Relaxed structures: amorphous Ta0.6Nd0.4O2.1 on 4H-SiC

The learned potential PET-MAD made the insulator by melting and quenching. DFT then relaxed each cell, the stacks only partly.

A periodic stack with two interfaces, and hydrogen caps where the channel is cut (C120H24Nd12O75Si120Ta18), relaxed in r2SCAN:
369
Lattice="9.2284 5.328 0 -9.2284 5.328 0 0 0 45.745" pbc="T T T"
Si -1.527 2.659 0.005
Si 1.554 2.67 0.014
Si 4.606 2.66 0.011
Si 0.006 5.302 0.046
Si 1.534 8.029 0.007
Si -6.162 5.335 0.056
C 3.089 7.123 0.546
C -3.067 1.778 0.6
C 0.011 1.774 0.611
C -4.621 4.446 0.632
C -1.56 4.439 0.615
C 1.565 4.446 0.605
C 4.642 4.453 0.558
C -3.085 7.108 0.627
C -0.001 7.098 0.583
C -1.521 9.742 0.57
C 3.075 1.785 0.656
C -7.691 4.455 0.664
Si 0.003 1.774 2.513
Si 3.075 1.779 2.53
Si -7.692 4.444 2.532
Si -4.615 4.438 2.516
Si -1.547 4.437 2.511
Si 1.548 4.44 2.502
Si 4.621 4.444 2.481
Si -3.077 7.105 2.513
Si -0.002 7.104 2.501
Si 3.081 7.106 2.477
Si 6.151 7.103 2.5
Si -1.536 9.759 2.49
C -1.538 0.888 3.142
C 1.538 0.888 3.142
C -6.152 3.552 3.142
C -3.076 3.552 3.142
C 0 3.552 3.142
C 3.076 3.552 3.142
C 6.152 3.552 3.142
C -4.614 6.216 3.142
C -1.538 6.216 3.142
C 1.538 6.216 3.142
C 4.614 6.216 3.142
C 0 8.88 3.142
Si -1.538 0.888 5.036
Si 1.538 0.888 5.036
Si -6.152 3.552 5.036
Si -3.076 3.552 5.036
Si 0 3.552 5.036
Si 3.076 3.552 5.036
Si 6.152 3.552 5.036
Si -4.614 6.216 5.036
Si -1.538 6.216 5.036
Si 1.538 6.216 5.036
Si 4.614 6.216 5.036
Si 0 8.88 5.036
C -3.076 1.776 5.666
C 0 1.776 5.666
C 3.076 1.776 5.666
C -7.69 4.44 5.666
C -4.614 4.44 5.666
C -1.538 4.44 5.666
C 1.538 4.44 5.666
C 4.614 4.44 5.666
C 7.69 4.44 5.666
C -3.076 7.104 5.666
C 0 7.104 5.666
C 3.076 7.104 5.666
Si -3.076 1.776 7.554
Si 0 1.776 7.554
Si 3.076 1.776 7.554
Si -7.69 4.44 7.554
Si -4.614 4.44 7.554
Si -1.538 4.44 7.554
Si 1.538 4.44 7.554
Si 4.614 4.44 7.554
Si 7.69 4.44 7.554
Si -3.076 7.104 7.554
Si 0 7.104 7.554
Si 3.076 7.104 7.554
C 0 0 8.178
C -4.614 2.664 8.178
C -1.538 2.664 8.178
C 1.538 2.664 8.178
C 4.614 2.664 8.178
C -6.152 5.328 8.178
C -3.076 5.328 8.178
C 0 5.328 8.178
C 3.076 5.328 8.178
C 6.152 5.328 8.178
C -1.538 7.992 8.178
C 1.538 7.992 8.178
Si 0 0 10.071
Si -4.614 2.664 10.071
Si -1.538 2.664 10.071
Si 1.538 2.664 10.071
Si 4.614 2.664 10.071
Si -6.152 5.328 10.071
Si -3.076 5.328 10.071
Si 0 5.328 10.071
Si 3.076 5.328 10.071
Si 6.152 5.328 10.071
Si -1.538 7.992 10.071
Si 1.538 7.992 10.071
C -3.076 1.776 10.702
C 0 1.776 10.702
C 3.076 1.776 10.702
C -7.69 4.44 10.702
C -4.614 4.44 10.702
C -1.538 4.44 10.702
C 1.538 4.44 10.702
C 4.614 4.44 10.702
C 7.69 4.44 10.702
C -3.076 7.104 10.702
C 0 7.104 10.702
C 3.076 7.104 10.702
H -3.076 1.776 11.772
H 0 1.776 11.772
H 3.076 1.776 11.772
H -7.69 4.44 11.772
H -4.614 4.44 11.772
H -1.538 4.44 11.772
H 1.538 4.44 11.772
H 4.614 4.44 11.772
H 7.69 4.44 11.772
H -3.076 7.104 11.772
H 0 7.104 11.772
H 3.076 7.104 11.772
H -3.076 1.776 15.632
H 0 1.776 15.632
H 3.076 1.776 15.632
H -7.69 4.44 15.632
H -4.614 4.44 15.632
H -1.538 4.44 15.632
H 1.538 4.44 15.632
H 4.614 4.44 15.632
H 7.69 4.44 15.632
H -3.076 7.104 15.632
H 0 7.104 15.632
H 3.076 7.104 15.632
C -3.076 1.776 16.702
C 0 1.776 16.702
C 3.076 1.776 16.702
C -7.69 4.44 16.702
C -4.614 4.44 16.702
C -1.538 4.44 16.702
C 1.538 4.44 16.702
C 4.614 4.44 16.702
C 7.69 4.44 16.702
C -3.076 7.104 16.702
C 0 7.104 16.702
C 3.076 7.104 16.702
Si 0 0 17.333
Si -4.614 2.664 17.333
Si -1.538 2.664 17.333
Si 1.538 2.664 17.333
Si 4.614 2.664 17.333
Si -6.152 5.328 17.333
Si -3.076 5.328 17.333
Si 0 5.328 17.333
Si 3.076 5.328 17.333
Si 6.152 5.328 17.333
Si -1.538 7.992 17.333
Si 1.538 7.992 17.333
C 0 0 19.227
C -4.614 2.664 19.227
C -1.538 2.664 19.227
C 1.538 2.664 19.227
C 4.614 2.664 19.227
C -6.152 5.328 19.227
C -3.076 5.328 19.227
C 0 5.328 19.227
C 3.076 5.328 19.227
C 6.152 5.328 19.227
C -1.538 7.992 19.227
C 1.538 7.992 19.227
Si -3.076 1.776 19.85
Si 0 1.776 19.85
Si 3.076 1.776 19.85
Si -7.69 4.44 19.85
Si -4.614 4.44 19.85
Si -1.538 4.44 19.85
Si 1.538 4.44 19.85
Si 4.614 4.44 19.85
Si 7.69 4.44 19.85
Si -3.076 7.104 19.85
Si 0 7.104 19.85
Si 3.076 7.104 19.85
C -3.076 1.776 21.738
C 0 1.776 21.738
C 3.076 1.776 21.738
C -7.69 4.44 21.738
C -4.614 4.44 21.738
C -1.538 4.44 21.738
C 1.538 4.44 21.738
C 4.614 4.44 21.738
C 7.69 4.44 21.738
C -3.076 7.104 21.738
C 0 7.104 21.738
C 3.076 7.104 21.738
Si -1.538 0.888 22.369
Si 1.538 0.888 22.369
Si -6.152 3.552 22.369
Si -3.076 3.552 22.369
Si 0 3.552 22.369
Si 3.076 3.552 22.369
Si 6.152 3.552 22.369
Si -4.614 6.216 22.369
Si -1.538 6.216 22.369
Si 1.538 6.216 22.369
Si 4.614 6.216 22.369
Si 0 8.88 22.369
C -1.538 0.888 24.262
C 1.538 0.888 24.262
C -6.152 3.552 24.262
C -3.076 3.552 24.262
C 0 3.552 24.262
C 3.076 3.552 24.262
C 6.152 3.552 24.262
C -4.614 6.216 24.262
C -1.538 6.216 24.262
C 1.538 6.216 24.262
C 4.614 6.216 24.262
C 0 8.88 24.262
Si 1.539 4.447 24.835
Si -0.006 1.764 24.867
Si -7.693 4.441 24.933
Si -4.616 4.434 24.935
Si -1.551 4.437 24.9
Si 4.623 4.449 24.881
Si -6.144 7.095 24.854
Si -3.073 7.096 24.923
Si -0.005 7.104 24.896
Si 3.078 7.11 24.9
Si 6.144 7.103 24.933
Si -1.536 9.757 24.962
C 1.539 4.44 26.739
C 4.611 4.457 26.738
C -0.004 1.756 26.805
C -4.624 4.432 26.838
C -1.547 4.417 26.777
C -7.701 4.459 26.829
C -6.138 7.095 26.765
C -3.09 7.074 26.834
C 0.001 7.081 26.763
C 3.056 7.109 26.77
C 6.14 7.094 26.843
C -1.542 9.741 26.93
Si 1.549 2.658 27.02
Si -1.541 2.655 27.447
Si 4.612 2.709 27.369
Si -0.012 5.307 27.355
Si 3.081 5.344 27.351
Si 1.518 7.997 27.432
Si -6.161 5.321 27.508
Si -3.069 5.277 27.496
Si 6.103 5.319 27.512
Si -1.522 7.897 27.491
Si 4.569 7.98 27.48
Si -9.212 5.324 27.57
O 4.526 2.854 28.984
O 0.043 5.21 28.964
O 3.048 5.3 28.966
O 1.461 8.056 29.024
O -1.436 2.579 29.063
O -6.116 5.52 29.105
O -1.468 7.653 29.131
O 4.484 7.952 29.108
O -0.029 0.176 29.206
O -2.959 5.195 29.154
O 5.922 5.257 29.157
Ta 3.985 4.38 30.427
Ta -0.893 5.865 30.544
Nd -4.506 6.425 30.491
Nd -1.658 9.563 30.486
Nd -3.079 2.78 30.652
Nd 0.373 2.26 30.783
O 2.561 3.256 30.884
Nd 2.58 7.701 30.855
O -1.012 4.101 31.264
O 5.41 3.487 31.389
O 3.979 5.974 31.402
O 0.502 6.667 31.381
O -2.328 6.586 31.567
O -1.849 1.103 31.726
O -4.883 4.062 31.727
O -4.865 6.523 32.823
O -1.223 9.355 32.763
O 0.443 1.31 32.895
O 2.202 8.99 33.297
Ta -5.362 4.841 33.428
Ta 8.099 5.873 33.488
Nd -2.926 7.835 33.471
O 5.793 4.656 34.226
O -4.074 4.327 34.603
O -1.997 1.686 34.725
O 3.999 6.847 34.724
O -6.552 5.876 34.761
Ta 1.189 8.852 34.92
O 2.907 3.839 34.988
O -0.16 10.113 35.044
Ta 4.331 5.14 35.193
O 0.573 7.166 35.261
O -4.306 7.496 35.538
Ta 2.863 2.067 35.802
Nd -3.553 2.702 36.116
O -1.954 6.24 36.092
O 1.058 2.337 36.388
O 2.371 9.084 36.362
Nd 0.074 5.228 36.621
O 4.921 5.607 36.939
Ta -3.473 6.581 37.113
O -1.449 3.112 37.314
O 2.261 5.051 37.53
O -5.66 6.936 37.534
Ta -0.266 1.552 37.737
O -3.544 4.826 37.879
O -8.119 5.438 38.088
O 3.699 7.713 38.181
Ta 2.21 9.133 38.304
O 7.596 5.804 38.368
O -2.901 7.729 38.399
Ta 3.597 5.83 38.516
O -0.401 5.575 38.919
O 0.834 8.007 38.939
O 0.304 2.458 39.217
Nd -2.064 3.966 39.495
O -6.09 4.736 39.555
O 4.728 4.786 39.599
Nd 2.449 1.556 39.68
Nd 7.02 4.089 39.869
O 2.442 6.102 40.129
Ta 0.548 6.552 40.335
O -3.69 3.284 41.112
O -1.408 7.047 41.089
O 0.526 4.924 41.462
O 6.406 5.914 41.487
O 3.061 3.006 41.568
O 0.922 7.963 41.59
O -0.502 10.086 41.749
O -0.688 2.328 41.781
O -7.368 5.981 41.907
O -3.37 8.561 41.858
O -4.494 6.107 42.048
O -2.055 4.844 42.111
Nd 4.251 5.051 42.055
O -6.103 3.782 42.151
Ta -2.663 7.004 42.538
Ta -4.337 4.139 42.58
Ta -0.521 4.012 42.714
Ta 7.765 6.115 42.706
Ta 1.293 9.465 42.66
Ta 3.012 1.786 42.974
O 3.174 5.337 44.018
O 6.401 5.447 44.042
O -1.699 7.762 44.03
O -1.41 2.597 44.086
O 1.636 2.621 44.079
O -4.392 2.859 44.053
O -9.175 5.322 44.067
O -3.257 5.428 44.096
O -4.741 7.861 44.103
O 1.416 8.28 44.142
O -0.057 5.129 44.167
O -6.247 5.394 44.152
Si 3.101 5.343 45.622
Si -4.581 2.696 45.691
Si -9.206 5.32 45.74
Si -3.11 5.346 45.734
Si 6.197 5.343 45.683
Si -1.562 7.949 45.686

A periodic stack with two interfaces, and hydrogen caps where the channel is cut (C120H24Nd12O75Si120Ta18), relaxed in r2SCAN:
369
Lattice="9.2284 5.328 0 -9.2284 5.328 0 0 0 45.2482" pbc="T T T"
Si -1.515 2.638 0.009
Si -3.089 5.28 0.014
Si 3.021 5.323 -0.001
Si -0.034 5.306 0.087
Si 1.528 7.971 0.052
Si 0.028 10.638 0.056
C 4.587 4.43 0.547
C -6.156 7.08 0.493
C -4.627 4.4 0.628
C -1.547 4.409 0.648
C 1.518 4.42 0.637
C -3.092 7.092 0.579
C -0.021 7.096 0.62
C 3.061 7.079 0.649
C 6.149 7.092 0.573
C 1.56 9.737 0.643
C -1.542 9.757 0.629
C 0.006 1.764 0.657
Si -3.075 1.774 2.495
Si 0.002 1.777 2.522
Si -4.62 4.431 2.509
Si -1.539 4.433 2.527
Si 1.536 4.434 2.522
Si 4.609 4.434 2.477
Si -6.15 7.097 2.461
Si -3.082 7.107 2.481
Si -0.007 7.106 2.517
Si 3.075 7.099 2.526
Si -1.542 9.764 2.507
Si 1.548 9.761 2.521
C -1.538 0.888 3.142
C 1.538 0.888 3.142
C -6.152 3.552 3.142
C -3.076 3.552 3.142
C 0 3.552 3.142
C 3.076 3.552 3.142
C 6.152 3.552 3.142
C -4.614 6.216 3.142
C -1.538 6.216 3.142
C 1.538 6.216 3.142
C 4.614 6.216 3.142
C 0 8.88 3.142
Si -1.538 0.888 5.036
Si 1.538 0.888 5.036
Si -6.152 3.552 5.036
Si -3.076 3.552 5.036
Si 0 3.552 5.036
Si 3.076 3.552 5.036
Si 6.152 3.552 5.036
Si -4.614 6.216 5.036
Si -1.538 6.216 5.036
Si 1.538 6.216 5.036
Si 4.614 6.216 5.036
Si 0 8.88 5.036
C -3.076 1.776 5.666
C 0 1.776 5.666
C 3.076 1.776 5.666
C -7.69 4.44 5.666
C -4.614 4.44 5.666
C -1.538 4.44 5.666
C 1.538 4.44 5.666
C 4.614 4.44 5.666
C 7.69 4.44 5.666
C -3.076 7.104 5.666
C 0 7.104 5.666
C 3.076 7.104 5.666
Si -3.076 1.776 7.554
Si 0 1.776 7.554
Si 3.076 1.776 7.554
Si -7.69 4.44 7.554
Si -4.614 4.44 7.554
Si -1.538 4.44 7.554
Si 1.538 4.44 7.554
Si 4.614 4.44 7.554
Si 7.69 4.44 7.554
Si -3.076 7.104 7.554
Si 0 7.104 7.554
Si 3.076 7.104 7.554
C 0 0 8.178
C -4.614 2.664 8.178
C -1.538 2.664 8.178
C 1.538 2.664 8.178
C 4.614 2.664 8.178
C -6.152 5.328 8.178
C -3.076 5.328 8.178
C 0 5.328 8.178
C 3.076 5.328 8.178
C 6.152 5.328 8.178
C -1.538 7.992 8.178
C 1.538 7.992 8.178
Si 0 0 10.071
Si -4.614 2.664 10.071
Si -1.538 2.664 10.071
Si 1.538 2.664 10.071
Si 4.614 2.664 10.071
Si -6.152 5.328 10.071
Si -3.076 5.328 10.071
Si 0 5.328 10.071
Si 3.076 5.328 10.071
Si 6.152 5.328 10.071
Si -1.538 7.992 10.071
Si 1.538 7.992 10.071
C -3.076 1.776 10.702
C 0 1.776 10.702
C 3.076 1.776 10.702
C -7.69 4.44 10.702
C -4.614 4.44 10.702
C -1.538 4.44 10.702
C 1.538 4.44 10.702
C 4.614 4.44 10.702
C 7.69 4.44 10.702
C -3.076 7.104 10.702
C 0 7.104 10.702
C 3.076 7.104 10.702
H -3.076 1.776 11.772
H 0 1.776 11.772
H 3.076 1.776 11.772
H -7.69 4.44 11.772
H -4.614 4.44 11.772
H -1.538 4.44 11.772
H 1.538 4.44 11.772
H 4.614 4.44 11.772
H 7.69 4.44 11.772
H -3.076 7.104 11.772
H 0 7.104 11.772
H 3.076 7.104 11.772
H -3.076 1.776 15.632
H 0 1.776 15.632
H 3.076 1.776 15.632
H -7.69 4.44 15.632
H -4.614 4.44 15.632
H -1.538 4.44 15.632
H 1.538 4.44 15.632
H 4.614 4.44 15.632
H 7.69 4.44 15.632
H -3.076 7.104 15.632
H 0 7.104 15.632
H 3.076 7.104 15.632
C -3.076 1.776 16.702
C 0 1.776 16.702
C 3.076 1.776 16.702
C -7.69 4.44 16.702
C -4.614 4.44 16.702
C -1.538 4.44 16.702
C 1.538 4.44 16.702
C 4.614 4.44 16.702
C 7.69 4.44 16.702
C -3.076 7.104 16.702
C 0 7.104 16.702
C 3.076 7.104 16.702
Si 0 0 17.333
Si -4.614 2.664 17.333
Si -1.538 2.664 17.333
Si 1.538 2.664 17.333
Si 4.614 2.664 17.333
Si -6.152 5.328 17.333
Si -3.076 5.328 17.333
Si 0 5.328 17.333
Si 3.076 5.328 17.333
Si 6.152 5.328 17.333
Si -1.538 7.992 17.333
Si 1.538 7.992 17.333
C 0 0 19.227
C -4.614 2.664 19.227
C -1.538 2.664 19.227
C 1.538 2.664 19.227
C 4.614 2.664 19.227
C -6.152 5.328 19.227
C -3.076 5.328 19.227
C 0 5.328 19.227
C 3.076 5.328 19.227
C 6.152 5.328 19.227
C -1.538 7.992 19.227
C 1.538 7.992 19.227
Si -3.076 1.776 19.85
Si 0 1.776 19.85
Si 3.076 1.776 19.85
Si -7.69 4.44 19.85
Si -4.614 4.44 19.85
Si -1.538 4.44 19.85
Si 1.538 4.44 19.85
Si 4.614 4.44 19.85
Si 7.69 4.44 19.85
Si -3.076 7.104 19.85
Si 0 7.104 19.85
Si 3.076 7.104 19.85
C -3.076 1.776 21.738
C 0 1.776 21.738
C 3.076 1.776 21.738
C -7.69 4.44 21.738
C -4.614 4.44 21.738
C -1.538 4.44 21.738
C 1.538 4.44 21.738
C 4.614 4.44 21.738
C 7.69 4.44 21.738
C -3.076 7.104 21.738
C 0 7.104 21.738
C 3.076 7.104 21.738
Si -1.538 0.888 22.369
Si 1.538 0.888 22.369
Si -6.152 3.552 22.369
Si -3.076 3.552 22.369
Si 0 3.552 22.369
Si 3.076 3.552 22.369
Si 6.152 3.552 22.369
Si -4.614 6.216 22.369
Si -1.538 6.216 22.369
Si 1.538 6.216 22.369
Si 4.614 6.216 22.369
Si 0 8.88 22.369
C -1.538 0.888 24.262
C 1.538 0.888 24.262
C -6.152 3.552 24.262
C -3.076 3.552 24.262
C 0 3.552 24.262
C 3.076 3.552 24.262
C 6.152 3.552 24.262
C -4.614 6.216 24.262
C -1.538 6.216 24.262
C 1.538 6.216 24.262
C 4.614 6.216 24.262
C 0 8.88 24.262
Si -3.078 1.778 24.892
Si 0.009 1.774 24.891
Si 3.075 1.778 24.881
Si -7.691 4.444 24.889
Si -4.611 4.444 24.916
Si -1.541 4.443 24.897
Si 1.538 4.442 24.885
Si 4.607 4.442 24.904
Si 7.693 4.44 24.88
Si -3.075 7.104 24.884
Si 0.006 7.108 24.913
Si 3.084 7.107 24.922
C -3.066 1.785 26.765
C 0.033 1.778 26.782
C 3.08 1.795 26.767
C 7.694 4.446 26.76
C -7.692 4.463 26.781
C -4.608 4.473 26.845
C -1.541 4.457 26.786
C 1.537 4.456 26.759
C 4.597 4.451 26.824
C -3.068 7.119 26.767
C 0.022 7.126 26.85
C 3.106 7.129 26.843
Si -0.015 0.009 27.394
Si -1.514 2.657 27.391
Si 1.554 2.697 27.39
Si 0.005 5.322 27.401
Si 6.158 5.341 27.363
Si -6.168 5.364 27.396
Si -3.054 5.364 27.438
Si -4.608 7.989 27.379
Si -1.545 8.009 27.401
Si 1.579 8.038 27.444
Si -4.55 2.693 27.488
Si 3.043 5.345 27.457
O -1.426 2.589 28.968
O 0.061 5.227 29.039
O 6.238 5.276 28.996
O -4.622 7.816 29.04
O -4.402 2.75 29.118
O 1.717 2.807 29.051
O 2.875 5.35 29.095
O -6.354 5.501 29.062
O -2.97 5.51 29.105
O -1.683 8.024 29.051
O 1.717 8.261 29.094
O -0.077 10.53 29.073
Ta 3.087 1.989 30.38
Ta -7.67 4.479 30.361
Ta 7.485 4.952 30.412
Ta -2.904 7.126 30.369
Ta 1.195 4.574 30.457
Nd 3.62 6.925 30.649
Nd -2.265 3.589 30.718
O 2.777 3.601 31.249
O -7.406 6.198 31.204
O -2.777 8.886 31.218
O 7.112 6.448 31.29
O -4.575 6.73 31.314
O -0.077 9.426 31.316
O -0.09 3.764 31.419
O 1.467 6.128 31.488
O -1.919 6.154 31.576
O 2.566 8.859 31.599
O -3.693 3.909 32.614
O 4.226 6.79 32.84
Nd 0.542 7.802 32.979
Ta -4.993 3.201 33.834
Nd -2.873 5.863 33.878
O 7.937 5.465 34.261
O -1.194 7.39 34.311
O -7.375 6.126 34.376
O 2.398 7.823 34.387
O -5.101 5.063 34.607
Nd 3.479 5.566 34.67
O -4.096 7.514 34.893
O 2.787 3.232 35.022
O -3.987 2.55 35.177
Ta 0.165 0.541 35.282
O -0.218 2.661 35.421
O 1.169 5.314 35.419
Ta -5.82 6.708 35.453
Nd -2.206 9.05 35.652
O 0.35 9.33 35.674
O -2.351 5.01 36.133
O 5.204 5.178 36.119
Ta 1.237 3.605 36.21
Nd 1.077 7.415 36.661
O 1.848 1.583 36.788
Nd -2.24 2.58 36.844
O 3.216 6.681 36.829
O -0.844 0.601 36.977
O -4.765 6.215 37.153
O 2.795 4.208 37.525
O -1.757 7.433 37.528
Ta -3.036 5.813 37.684
Ta 4.366 5.59 37.84
O 0.353 3.966 37.913
O 5.863 4.179 38.279
O 1.524 9.056 38.416
O -3.014 4.164 38.574
O 5.309 7.035 38.556
Nd 0.611 0.849 38.863
O 1.195 6.438 39.016
O -1.399 2.073 39.088
Ta 1.795 4.345 39.261
Ta -2.322 8.442 39.303
O -2.954 6.667 39.62
O 1.926 2.592 39.684
O 3.596 5.037 39.685
O -0.604 9.207 39.785
Ta 1.178 8.124 39.987
Ta -2.794 2.73 40.149
O 6.207 3.587 41.016
O -4.468 3.787 41.093
O 1.87 9.517 41.135
O -1.575 3.791 41.197
O 6.15 6.532 41.17
O 0.018 1.492 41.324
O 1.162 4.596 41.319
O 2.632 7.131 41.349
O -0.043 7.185 41.369
Nd 4.513 5.029 41.991
Nd 8.014 4.9 42.157
Nd -2.941 6.745 42.212
Ta -0.06 3.047 42.258
Ta -5.845 3.572 42.294
Ta 1.191 6.256 42.482
O 4.702 2.723 43.436
O -6.039 5.011 43.534
O -1.337 2.631 43.608
O 1.343 2.795 43.571
O -0.021 5.33 43.645
O 6.189 5.287 43.58
O 2.801 5.41 43.578
O 1.565 7.851 43.624
O 4.391 7.868 43.589
O -1.563 8.046 43.553
O -3.083 5.168 43.664
O -9.055 5.309 43.721
Si -4.609 7.985 45.084
Si 1.506 2.652 45.209
Si -6.143 5.267 45.193
Si 6.159 5.306 45.213
Si -1.556 7.997 45.193
Si 4.586 7.953 45.241
